Relaxed structures from a DFT study of interstitial B at the coherent twin boundary on (111) in Rh (Fm-3m)

They can include metastable forms and reference structures, such as a clean host or a free molecule. Learned potentials proposed many of the starting structures, and made any amorphous part.

A guest at one site (BRh192), relaxed in r2SCAN:
193
Lattice="8.0634 -4.6554 0 0 9.3109 0 0 0 35.1183" pbc="T T T"
Rh 8.06 -3.102 2.163
Rh 4.033 -0.778 2.166
Rh 6.717 -0.774 2.168
Rh 8.062 1.549 2.168
Rh 2.69 1.553 2.163
Rh 5.378 1.552 2.168
Rh 1.343 3.881 2.166
Rh 4.033 3.881 2.168
Rh 6.717 3.878 2.166
Rh 2.688 6.204 2.168
Rh 5.372 6.207 2.168
Rh 1.343 8.531 2.163
Rh 1.343 0.775 4.335
Rh 6.71 -3.869 4.352
Rh 8.049 -1.55 4.352
Rh 5.37 -1.549 4.367
Rh 4.04 0.787 4.352
Rh 6.719 0.775 4.364
Rh 2.701 3.105 4.352
Rh 5.381 3.106 4.367
Rh 1.343 5.424 4.367
Rh 4.031 5.431 4.364
Rh 0.005 7.745 4.352
Rh 2.682 7.745 4.352
Rh 2.783 -0.056 6.481
Rh 1.343 2.438 6.481
Rh 7.967 4.599 6.481
Rh 6.698 -2.316 6.559
Rh 5.39 0.008 6.569
Rh 8.048 0.008 6.569
Rh 4.052 2.339 6.559
Rh 6.719 2.31 6.569
Rh 2.702 4.664 6.569
Rh 5.36 4.663 6.569
Rh 1.343 6.958 6.559
Rh 4.032 6.965 6.569
B 1.343 0.775 7.612
Rh 7.996 -3.066 8.843
Rh 4.05 -0.787 8.787
Rh 6.719 -0.772 8.786
Rh 5.378 1.549 8.786
Rh 8.059 1.55 8.786
Rh 2.754 1.59 8.843
Rh 1.343 3.901 8.787
Rh 4.031 3.883 8.786
Rh 6.7 3.868 8.787
Rh 2.691 6.205 8.786
Rh 5.372 6.204 8.786
Rh 1.343 8.457 8.843
Rh 6.7 -2.317 11.032
Rh 2.693 -0.004 11.01
Rh 5.374 0.003 10.995
Rh 8.061 -0.003 10.995
Rh 1.343 2.334 11.01
Rh 4.05 2.338 11.032
Rh 6.723 2.327 10.995
Rh 2.689 4.652 10.995
Rh 5.376 4.658 10.995
Rh 8.057 4.652 11.01
Rh 1.343 6.961 11.032
Rh 4.028 6.982 10.995
Rh 8.062 -1.552 13.187
Rh 5.369 -1.549 13.194
Rh 1.343 0.775 13.186
Rh 4.032 0.776 13.187
Rh 6.719 0.775 13.184
Rh 2.688 3.104 13.187
Rh 5.381 3.106 13.194
Rh 8.063 3.102 13.187
Rh 1.343 5.424 13.194
Rh 4.031 5.431 13.184
Rh 6.718 5.431 13.187
Rh 2.688 7.757 13.187
Rh 4.031 -0.777 15.379
Rh 6.718 -0.776 15.381
Rh -0.001 1.551 15.379
Rh 2.687 1.551 15.379
Rh 5.376 1.552 15.381
Rh 1.343 3.879 15.379
Rh 4.032 3.88 15.381
Rh 6.719 3.879 15.379
Rh -0.001 6.206 15.381
Rh 2.688 6.206 15.381
Rh 5.374 6.207 15.381
Rh 1.343 8.534 15.379
Rh 6.719 -2.328 17.571
Rh 0 0 17.57
Rh 2.687 0 17.57
Rh 5.375 0 17.571
Rh 1.343 2.326 17.57
Rh 4.031 2.327 17.571
Rh 6.72 2.327 17.571
Rh -0.001 4.654 17.571
Rh 2.687 4.654 17.571
Rh 5.376 4.655 17.571
Rh 1.343 6.983 17.571
Rh 4.03 6.983 17.571
Rh 6.719 -3.88 19.761
Rh 5.375 -1.552 19.763
Rh 1.343 0.775 19.764
Rh 4.031 0.775 19.761
Rh 6.719 0.775 19.762
Rh -0.001 3.103 19.761
Rh 2.687 3.103 19.761
Rh 5.375 3.103 19.763
Rh 1.343 5.431 19.763
Rh 4.031 5.431 19.762
Rh 0 7.759 19.761
Rh 2.687 7.759 19.761
Rh 1.343 -0.776 21.954
Rh 4.031 -0.776 21.954
Rh 6.719 -0.776 21.954
Rh 0 1.551 21.954
Rh 2.687 1.551 21.954
Rh 5.375 1.551 21.954
Rh 1.343 3.879 21.954
Rh 4.031 3.879 21.954
Rh 6.719 3.879 21.954
Rh -0.001 6.207 21.954
Rh 2.687 6.207 21.954
Rh 5.375 6.207 21.954
Rh 4.031 -2.328 24.137
Rh 6.719 -2.328 24.137
Rh 2.687 -0.001 24.137
Rh 5.375 -0.001 24.137
Rh 1.343 2.327 24.137
Rh 4.031 2.327 24.137
Rh 6.719 2.327 24.137
Rh -0.001 4.655 24.137
Rh 2.687 4.655 24.137
Rh 5.375 4.655 24.137
Rh 1.343 6.983 24.137
Rh -0.001 9.31 24.137
Rh 6.719 -3.88 26.332
Rh 5.375 -1.552 26.333
Rh 1.343 0.775 26.333
Rh 4.031 0.776 26.332
Rh 6.719 0.775 26.332
Rh -0.001 3.103 26.332
Rh 2.687 3.103 26.332
Rh 5.375 3.103 26.333
Rh 1.343 5.431 26.333
Rh 4.031 5.431 26.332
Rh 0 7.758 26.332
Rh 2.687 7.758 26.332
Rh 6.719 -2.328 28.528
Rh -0.001 -0.001 28.528
Rh 2.687 -0.001 28.528
Rh 5.375 0 28.528
Rh 1.343 2.327 28.528
Rh 4.031 2.327 28.528
Rh 6.719 2.327 28.528
Rh -0.001 4.655 28.528
Rh 2.687 4.655 28.528
Rh 5.375 4.655 28.528
Rh 1.343 6.983 28.528
Rh 4.031 6.982 28.528
Rh 5.375 -3.104 30.711
Rh 8.063 -3.104 30.711
Rh 4.031 -0.776 30.71
Rh 6.719 -0.776 30.711
Rh 2.688 1.551 30.711
Rh 5.375 1.551 30.711
Rh 1.343 3.879 30.71
Rh 4.031 3.879 30.711
Rh 6.719 3.879 30.71
Rh -0.001 6.206 30.711
Rh 2.687 6.206 30.711
Rh 1.343 8.534 30.711
Rh 6.719 -3.88 32.902
Rh 5.374 -1.552 32.903
Rh 1.343 0.775 32.903
Rh 4.031 0.776 32.902
Rh 6.719 0.775 32.903
Rh -0.001 3.103 32.902
Rh 2.687 3.103 32.902
Rh 5.376 3.103 32.903
Rh 1.343 5.43 32.903
Rh 4.031 5.431 32.903
Rh 0 7.759 32.902
Rh 2.687 7.759 32.902
Rh 6.718 -2.328 35.095
Rh -0.001 -0.001 35.094
Rh 2.687 -0.001 35.094
Rh 5.374 0.001 35.093
Rh 8.062 -0.002 35.093
Rh 1.343 2.327 35.094
Rh 4.032 2.328 35.095
Rh 6.721 2.327 35.093
Rh 2.688 4.653 35.093
Rh 5.376 4.656 35.093
Rh 1.343 6.981 35.095
Rh 4.03 6.982 35.093

A guest at one site (BRh192), relaxed in r2SCAN:
193
Lattice="8.0634 -4.6554 0 0 9.3109 0 0 0 35.1183" pbc="T T T"
Rh 4.032 -2.328 0.004
Rh 6.72 -2.328 0.004
Rh 0.001 0 0.004
Rh 2.688 0 0.004
Rh 5.376 0 0.004
Rh 1.345 2.328 0.004
Rh 4.032 2.328 0.004
Rh 6.72 2.328 0.004
Rh 0.001 4.656 0.004
Rh 2.688 4.656 0.004
Rh 5.376 4.656 0.004
Rh 1.345 6.983 0.004
Rh 5.376 -3.103 2.196
Rh 1.345 -0.776 2.196
Rh 4.032 -0.775 2.195
Rh 6.72 -0.776 2.196
Rh 0.001 1.552 2.196
Rh 2.689 1.552 2.195
Rh 5.376 1.552 2.195
Rh 1.345 3.88 2.196
Rh 4.032 3.88 2.196
Rh 6.72 3.88 2.196
Rh 0.001 6.207 2.196
Rh 2.689 6.208 2.196
Rh 6.72 -3.879 4.388
Rh 2.688 -1.552 4.389
Rh 5.376 -1.552 4.389
Rh 1.345 0.776 4.389
Rh 4.032 0.776 4.388
Rh 6.72 0.776 4.389
Rh 0.001 3.104 4.388
Rh 2.688 3.104 4.389
Rh 5.376 3.104 4.389
Rh 1.345 5.432 4.388
Rh 4.032 5.432 4.388
Rh 0.001 7.759 4.388
Rh 4.032 -2.328 6.572
Rh 6.72 -2.327 6.572
Rh 0.001 0 6.572
Rh 2.689 0 6.572
Rh 5.376 0 6.572
Rh 1.345 2.328 6.572
Rh 4.032 2.328 6.572
Rh 6.72 2.328 6.572
Rh 0.001 4.656 6.572
Rh 2.689 4.656 6.572
Rh 5.376 4.656 6.572
Rh 1.345 6.983 6.572
Rh 5.376 -3.104 8.768
Rh 1.345 -0.776 8.768
Rh 4.032 -0.776 8.768
Rh 6.72 -0.776 8.768
Rh 0.001 1.552 8.768
Rh 2.689 1.552 8.768
Rh 5.376 1.552 8.768
Rh 1.344 3.88 8.768
Rh 4.032 3.88 8.768
Rh 6.72 3.88 8.768
Rh 0.001 6.208 8.768
Rh 2.689 6.207 8.768
Rh 4.032 -2.327 10.964
Rh 6.72 -2.328 10.964
Rh 0 0 10.964
Rh 2.688 0 10.964
Rh 5.376 0 10.964
Rh 1.345 2.328 10.964
Rh 4.032 2.328 10.964
Rh 6.72 2.328 10.964
Rh 0.001 4.655 10.964
Rh 2.688 4.656 10.964
Rh 5.376 4.656 10.964
Rh 1.344 6.983 10.964
Rh 6.72 -3.879 13.148
Rh 2.688 -1.551 13.148
Rh 5.377 -1.551 13.148
Rh 1.345 0.776 13.148
Rh 4.032 0.776 13.147
Rh 6.72 0.776 13.148
Rh 0.001 3.103 13.148
Rh 2.689 3.104 13.148
Rh 5.376 3.104 13.148
Rh 1.345 5.432 13.148
Rh 4.032 5.432 13.148
Rh 0 7.759 13.148
Rh 5.377 -3.102 15.34
Rh 1.344 -0.776 15.342
Rh 4.032 -0.776 15.34
Rh 6.721 -0.776 15.342
Rh 0.001 1.551 15.34
Rh 2.689 1.552 15.34
Rh 5.376 1.552 15.34
Rh 1.346 3.88 15.34
Rh 4.032 3.881 15.342
Rh 6.719 3.88 15.34
Rh 0 6.206 15.34
Rh 2.688 6.209 15.34
Rh 8.062 -4.655 17.534
Rh 6.721 -2.329 17.534
Rh 2.686 -0.001 17.529
Rh 5.379 -0.001 17.529
Rh 1.343 2.329 17.532
Rh 4.032 2.331 17.529
Rh 6.722 2.329 17.532
Rh 0.003 4.655 17.534
Rh 2.688 4.658 17.534
Rh 5.377 4.658 17.534
Rh 1.343 6.982 17.534
Rh 4.032 6.981 17.532
Rh 6.72 -3.879 19.729
Rh 5.387 -1.553 19.719
Rh 1.338 0.767 19.719
Rh 4.032 0.776 19.7
Rh 6.727 0.767 19.719
Rh 0.005 3.102 19.731
Rh 2.693 3.114 19.719
Rh 5.372 3.114 19.719
Rh 8.06 3.102 19.731
Rh 1.345 5.432 19.729
Rh 4.032 5.436 19.731
Rh 2.677 7.758 19.719
Rh 5.388 -3.109 21.94
Rh 8.053 -3.111 21.94
Rh 4.032 -0.875 21.864
Rh 6.742 -0.788 21.928
Rh 2.603 1.602 21.864
Rh 5.462 1.602 21.864
Rh 1.345 3.893 21.94
Rh 4.032 3.905 21.928
Rh 6.719 3.893 21.94
Rh 0.012 6.2 21.94
Rh 2.677 6.202 21.94
Rh 1.323 8.523 21.928
B 4.032 0.776 23.043
Rh 8.053 -4.648 24.135
Rh 6.72 -2.341 24.135
Rh 1.323 2.34 24.148
Rh 6.742 2.34 24.148
Rh 0.012 4.663 24.135
Rh 2.676 4.662 24.135
Rh 5.389 4.662 24.135
Rh 1.345 6.97 24.135
Rh 4.032 6.959 24.148
Rh 2.602 -0.05 24.216
Rh 5.463 -0.05 24.216
Rh 4.032 2.428 24.216
Rh 8.061 -1.55 26.349
Rh 4.032 5.427 26.349
Rh 0.004 7.761 26.349
Rh 6.72 -3.879 26.35
Rh 5.374 -1.563 26.364
Rh 1.336 0.784 26.364
Rh 4.032 0.776 26.383
Rh 6.729 0.784 26.364
Rh 2.677 3.107 26.364
Rh 5.387 3.107 26.364
Rh 1.345 5.432 26.35
Rh 2.691 7.748 26.364
Rh 6.72 -2.328 28.551
Rh 0 0.001 28.551
Rh 2.687 -0.001 28.557
Rh 5.378 -0.001 28.557
Rh 1.343 2.329 28.558
Rh 4.032 2.33 28.557
Rh 6.722 2.329 28.558
Rh 0.001 4.657 28.551
Rh 2.687 4.656 28.551
Rh 5.377 4.656 28.551
Rh 1.345 6.982 28.551
Rh 4.032 6.981 28.558
Rh 5.377 -3.105 30.739
Rh 8.063 -3.104 30.739
Rh 1.344 -0.776 30.737
Rh 4.032 -0.777 30.738
Rh 6.721 -0.776 30.737
Rh 2.687 1.553 30.738
Rh 5.378 1.553 30.738
Rh 1.344 3.881 30.739
Rh 4.032 3.881 30.737
Rh 6.721 3.881 30.739
Rh 0.002 6.207 30.739
Rh 2.688 6.206 30.739
Rh 6.72 -3.879 32.932
Rh 2.688 -1.551 32.931
Rh 5.376 -1.551 32.931
Rh 1.345 0.776 32.931
Rh 4.032 0.776 32.93
Rh 6.72 0.776 32.931
Rh 0.001 3.104 32.931
Rh 2.689 3.104 32.931
Rh 5.376 3.104 32.931
Rh 1.345 5.432 32.932
Rh 4.032 5.432 32.931
Rh 0 7.759 32.931

A guest at one site (BRh192), relaxed in r2SCAN:
193
Lattice="8.0634 -4.6554 0 0 9.3109 0 0 0 35.1183" pbc="T T T"
Rh 4.032 -2.328 0.001
Rh 6.72 -2.328 0.001
Rh 0 0 0
Rh 2.688 0 0
Rh 5.376 0 0.001
Rh 1.344 2.328 0.001
Rh 4.032 2.328 0.001
Rh 6.72 2.328 0.001
Rh 0 4.655 0.001
Rh 2.688 4.655 0.001
Rh 5.376 4.656 0.001
Rh 1.344 6.983 0
Rh 5.376 -3.104 2.192
Rh 1.344 -0.776 2.192
Rh 4.032 -0.776 2.192
Rh 6.72 -0.776 2.192
Rh 0 1.552 2.192
Rh 2.688 1.552 2.192
Rh 5.376 1.552 2.192
Rh 1.344 3.879 2.192
Rh 4.032 3.88 2.192
Rh 6.72 3.88 2.192
Rh 0 6.207 2.192
Rh 2.688 6.207 2.192
Rh 6.72 -3.879 4.385
Rh 2.688 -1.552 4.385
Rh 5.376 -1.552 4.385
Rh 1.344 0.776 4.385
Rh 4.032 0.776 4.385
Rh 6.72 0.776 4.385
Rh 0 3.104 4.385
Rh 2.688 3.104 4.385
Rh 5.376 3.103 4.385
Rh 1.344 5.431 4.385
Rh 4.032 5.431 4.385
Rh 0 7.759 4.385
Rh 4.032 -2.328 6.569
Rh 6.72 -2.328 6.568
Rh 0 0 6.569
Rh 2.688 0 6.569
Rh 5.376 0 6.568
Rh 1.344 2.328 6.569
Rh 4.032 2.328 6.568
Rh 6.72 2.328 6.569
Rh 0 4.656 6.568
Rh 2.688 4.656 6.568
Rh 5.376 4.655 6.568
Rh 1.344 6.983 6.569
Rh 5.377 -3.104 8.765
Rh 1.344 -0.776 8.764
Rh 4.032 -0.776 8.764
Rh 6.72 -0.776 8.765
Rh 0 1.552 8.764
Rh 2.688 1.552 8.764
Rh 5.375 1.551 8.765
Rh 1.344 3.881 8.765
Rh 4.032 3.88 8.765
Rh 6.72 3.879 8.764
Rh 0 6.207 8.764
Rh 2.688 6.207 8.764
Rh 4.033 -2.328 10.962
Rh 6.721 -2.328 10.961
Rh 0 0 10.961
Rh 2.688 0 10.961
Rh 5.375 -0.001 10.961
Rh 1.344 2.329 10.962
Rh 4.03 2.328 10.961
Rh 6.719 2.327 10.962
Rh -0.001 4.657 10.961
Rh 2.689 4.657 10.961
Rh 5.376 4.654 10.961
Rh 1.344 6.983 10.961
Rh 6.718 -3.878 13.145
Rh 2.69 -1.553 13.141
Rh 5.378 -1.552 13.146
Rh 8.063 -1.55 13.146
Rh 1.344 0.779 13.141
Rh 4.034 0.777 13.145
Rh 6.718 0.774 13.146
Rh 2.689 3.106 13.146
Rh 5.373 3.103 13.146
Rh 8.061 3.102 13.141
Rh 1.344 5.429 13.145
Rh 4.033 5.429 13.146
Rh 5.38 -3.106 15.345
Rh 1.344 -0.776 15.313
Rh 4.039 -0.786 15.332
Rh 6.72 -0.776 15.343
Rh 5.371 1.549 15.345
Rh 0.005 1.563 15.332
Rh 2.683 1.563 15.332
Rh 8.052 1.551 15.332
Rh 1.344 3.885 15.345
Rh 4.032 3.88 15.343
Rh 6.713 3.87 15.332
Rh 2.7 6.206 15.332
Rh 7.978 -4.606 17.477
Rh 4.053 -2.34 17.542
Rh 2.774 0.049 17.477
Rh 6.698 2.315 17.542
Rh 1.344 2.352 17.542
Rh 1.344 6.884 17.477
Rh 6.721 -2.314 17.554
Rh 5.387 -0.007 17.554
Rh 8.052 -0.006 17.554
Rh 4.031 2.341 17.554
Rh 2.7 4.65 17.554
Rh 5.365 4.648 17.554
B 1.344 -0.776 18.656
Rh 6.698 -3.867 19.77
Rh 2.774 -1.601 19.834
Rh 5.387 -1.544 19.757
Rh 8.051 -1.546 19.757
Rh 4.054 0.788 19.77
Rh 6.721 0.762 19.757
Rh 1.344 0.875 19.834
Rh 2.7 3.109 19.757
Rh 5.365 3.111 19.757
Rh 7.977 3.054 19.834
Rh 1.344 5.406 19.77
Rh 4.031 5.418 19.757
Rh 5.371 -3.101 21.968
Rh 8.052 -3.103 21.98
Rh 1.344 -0.776 21.999
Rh 4.039 -0.766 21.98
Rh 6.72 -0.776 21.969
Rh 2.7 1.553 21.98
Rh 5.38 1.555 21.968
Rh 1.344 3.874 21.968
Rh 4.032 3.88 21.969
Rh 6.713 3.889 21.98
Rh 0.005 6.197 21.98
Rh 2.683 6.197 21.98
Rh 8.061 -4.654 24.163
Rh 4.033 -2.329 24.158
Rh 6.718 -2.326 24.157
Rh 2.691 0.002 24.163
Rh 5.378 0 24.157
Rh 8.062 -0.002 24.157
Rh 1.344 2.33 24.158
Rh 4.033 2.33 24.157
Rh 6.718 2.327 24.158
Rh 2.689 4.653 24.157
Rh 5.373 4.656 24.157
Rh 1.344 6.98 24.163
Rh 6.718 -3.878 26.354
Rh 2.688 -1.552 26.354
Rh 5.375 -1.55 26.355
Rh 8.063 -1.553 26.355
Rh 1.344 0.776 26.354
Rh 4.034 0.777 26.354
Rh 6.722 0.776 26.355
Rh 2.689 3.102 26.355
Rh 5.377 3.105 26.355
Rh 1.344 5.429 26.354
Rh 4.03 5.431 26.355
Rh 0 7.759 26.354
Rh 4.032 -2.328 28.551
Rh 6.719 -2.328 28.551
Rh 0 0 28.551
Rh 2.688 0 28.551
Rh 5.376 0 28.551
Rh 1.344 2.328 28.551
Rh 4.032 2.328 28.551
Rh 6.72 2.328 28.551
Rh 0 4.655 28.551
Rh 2.688 4.655 28.551
Rh 5.375 4.656 28.551
Rh 1.344 6.983 28.551
Rh 5.376 -3.104 30.734
Rh 1.344 -0.776 30.734
Rh 4.032 -0.776 30.734
Rh 6.72 -0.776 30.735
Rh 0 1.552 30.734
Rh 2.688 1.552 30.734
Rh 5.376 1.552 30.734
Rh 1.344 3.88 30.734
Rh 4.032 3.88 30.735
Rh 6.72 3.88 30.734
Rh 0 6.207 30.734
Rh 2.688 6.207 30.734
Rh 6.72 -3.879 32.927
Rh 2.688 -1.552 32.927
Rh 5.376 -1.552 32.927
Rh 1.344 0.776 32.927
Rh 4.032 0.776 32.927
Rh 6.72 0.776 32.927
Rh 0 3.104 32.927
Rh 2.688 3.104 32.927
Rh 5.376 3.104 32.927
Rh 1.344 5.431 32.927
Rh 4.032 5.431 32.927
Rh 0 7.759 32.927
